Relaxed crystal structures

Pb15TcO16 (P4mm), relaxed in r2SCAN+rVV10:
{"group": "P4mm", "cell": {"a": 7.981, "c": 9.93}, "sites": [["Tc", "1a", 0, 0, 0.0449], ["Pb", "2c", 0.5, 0, 0.1314], ["Pb", "1b", 0.5, 0.5, 0.1293], ["Pb", "4d", 0.2539, 0.2539, 0.8871], ["O", "4e", 0.249, 0, 0.0111], ["O", "4f", 0.2489, 0.5, 0.0084], ["Pb", "1a", 0, 0, 0.6197], ["Pb", "2c", 0.5, 0, 0.6178], ["Pb", "1b", 0.5, 0.5, 0.6154], ["Pb", "4d", 0.2474, 0.2474, 0.379], ["O", "4e", 0.2502, 0, 0.5], ["O", "4f", 0.2491, 0.5, 0.4989]]}

KPb14RuO16 (P4mm), relaxed in r2SCAN+rVV10:
{"group": "P4mm", "cell": {"a": 8.056, "c": 9.753}, "sites": [["Ru", "1a", 0, 0, 0.0489], ["Pb", "2c", 0.5, 0, 0.1301], ["K", "1b", 0.5, 0.5, 0.1487], ["Pb", "4d", 0.2568, 0.2568, 0.8895], ["O", "4e", 0.2374, 0, 0.0199], ["O", "4f", 0.2292, 0.5, -0.0001], ["Pb", "1a", 0, 0, 0.6234], ["Pb", "2c", 0.5, 0, 0.6187], ["Pb", "1b", 0.5, 0.5, 0.615], ["Pb", "4d", 0.2456, 0.2456, 0.3786], ["O", "4e", 0.2488, 0, 0.5004], ["O", "4f", 0.2501, 0.5, 0.4971]]}
